Relaxed structures from a DFT study of these cases:
- Si in place of one Pd atom in the top plane of the Pd(100) surface
- Si in place of one Pd atom 1.9 Å below the Pd(100) surface
- Si in place of one Pd atom 3.9 Å below the Pd(100) surface

They can include metastable forms, forms that only their symmetry keeps from distorting, and reference structures, such as a clean host or a free molecule. Many lattices were held, and may come from another functional. Learned potentials proposed many of the starting structures, and made any amorphous part.

A slab (47 Pd and 1 Si atoms), relaxed in rev-vdW-DF2 with the first 16 atoms held:
48
Lattice="7.8173 0 0 0 7.8173 0 0 0 23.3" pbc="T T F"
Pd 0 0 5.5
Pd 3.909 0 5.5
Pd 1.954 1.954 5.5
Pd 5.863 1.954 5.5
Pd 0 3.909 5.5
Pd 3.909 3.909 5.5
Pd 1.954 5.863 5.5
Pd 5.863 5.863 5.5
Pd 1.954 0 7.454
Pd 5.863 0 7.454
Pd 0 1.954 7.454
Pd 3.909 1.954 7.454
Pd 1.954 3.909 7.454
Pd 5.863 3.909 7.454
Pd 0 5.863 7.454
Pd 3.909 5.863 7.454
Pd 3.915 0 9.397
Pd 7.811 0 9.397
Pd 1.955 1.961 9.397
Pd 5.863 1.968 9.41
Pd 3.922 3.909 9.411
Pd 7.804 3.909 9.411
Pd 5.863 5.85 9.409
Pd 1.955 5.857 9.397
Pd 1.955 0.001 11.313
Pd 5.863 0 11.353
Pd 3.923 1.969 11.36
Pd 7.804 1.969 11.36
Pd 1.955 3.91 11.353
Pd 5.863 3.909 11.445
Pd 3.923 5.85 11.36
Pd 7.804 5.85 11.36
Pd 0 0 13.269
Pd 3.91 0.001 13.268
Pd 1.955 1.956 13.271
Pd 1.955 5.863 13.27
Pd 5.863 1.952 13.401
Pd 0.005 3.91 13.401
Pd 3.905 3.91 13.403
Pd 5.863 5.866 13.402
Si 1.954 0.003 14.88
Pd 5.864 0 15.27
Pd 0.217 1.737 15.334
Pd 3.69 1.733 15.336
Pd 1.955 3.909 15.272
Pd 5.865 3.907 15.28
Pd 0.222 6.085 15.337
Pd 3.684 6.09 15.339

A slab (47 Pd and 1 Si atoms), relaxed in rev-vdW-DF2 with the first 16 atoms held:
48
Lattice="7.8173 0 0 0 7.8173 0 0 0 23.3" pbc="T T F"
Pd 0 0 5.5
Pd 3.909 0 5.5
Pd 1.954 1.954 5.5
Pd 5.863 1.954 5.5
Pd 0 3.909 5.5
Pd 3.909 3.909 5.5
Pd 1.954 5.863 5.5
Pd 5.863 5.863 5.5
Pd 1.954 0 7.454
Pd 5.863 0 7.454
Pd 0 1.954 7.454
Pd 3.909 1.954 7.454
Pd 1.954 3.909 7.454
Pd 5.863 3.909 7.454
Pd 0 5.863 7.454
Pd 3.909 5.863 7.454
Pd 0.001 0 9.379
Pd 3.908 0 9.408
Pd 1.95 1.95 9.409
Pd 5.867 1.95 9.408
Pd 0 3.909 9.407
Pd 3.909 3.908 9.417
Pd 1.951 5.867 9.409
Pd 5.867 5.868 9.408
Pd 1.909 0 11.384
Pd 5.909 0 11.381
Pd 0.001 1.912 11.381
Pd 3.909 1.941 11.355
Pd 1.942 3.908 11.355
Pd 5.877 3.909 11.355
Pd 0.001 5.905 11.381
Pd 3.909 5.876 11.355
Pd 3.909 0 13.295
Pd 1.922 1.923 13.288
Pd 5.897 1.92 13.287
Pd 0 3.909 13.297
Pd 3.911 3.908 13.265
Pd 1.924 5.893 13.287
Pd 5.897 5.897 13.287
Si 0.001 7.815 13.431
Pd 1.911 -0.001 15.186
Pd 5.906 -0.001 15.19
Pd 0 1.901 15.186
Pd 3.91 1.956 15.195
Pd 1.957 3.908 15.195
Pd 5.863 3.909 15.194
Pd 0.001 5.914 15.187
Pd 3.91 5.86 15.195

A slab (47 Pd and 1 Si atoms), relaxed in rev-vdW-DF2 with the first 16 atoms held:
48
Lattice="7.8173 0 0 0 7.8173 0 0 0 23.3" pbc="T T F"
Pd 0 0 5.5
Pd 3.909 0 5.5
Pd 1.954 1.954 5.5
Pd 5.863 1.954 5.5
Pd 0 3.909 5.5
Pd 3.909 3.909 5.5
Pd 1.954 5.863 5.5
Pd 5.863 5.863 5.5
Pd 1.954 0 7.454
Pd 5.863 0 7.454
Pd 0 1.954 7.454
Pd 3.909 1.954 7.454
Pd 1.954 3.909 7.454
Pd 5.863 3.909 7.454
Pd 0 5.863 7.454
Pd 3.909 5.863 7.454
Pd 0.038 0 9.421
Pd 3.872 0 9.42
Pd 1.955 1.918 9.42
Pd 5.863 1.947 9.402
Pd 0.007 3.909 9.402
Pd 3.902 3.909 9.402
Pd 1.955 5.899 9.421
Pd 5.863 5.87 9.402
Pd 5.863 0 11.335
Pd 0.038 1.917 11.333
Pd 3.871 1.915 11.333
Pd 1.955 3.909 11.335
Pd 5.863 3.908 11.34
Pd 0.037 5.9 11.333
Pd 3.871 5.901 11.333
Si 1.947 0 11.39
Pd 1.955 5.903 13.25
Pd 0.04 0 13.25
Pd 3.868 0 13.251
Pd 1.955 1.914 13.25
Pd 5.863 1.942 13.258
Pd 0.013 3.908 13.258
Pd 3.897 3.908 13.258
Pd 5.863 5.875 13.259
Pd 1.954 0 15.246
Pd 5.863 0 15.195
Pd 0.002 1.952 15.191
Pd 3.907 1.953 15.191
Pd 1.954 3.909 15.194
Pd 5.864 3.908 15.168
Pd 0.002 5.865 15.191
Pd 3.907 5.863 15.191
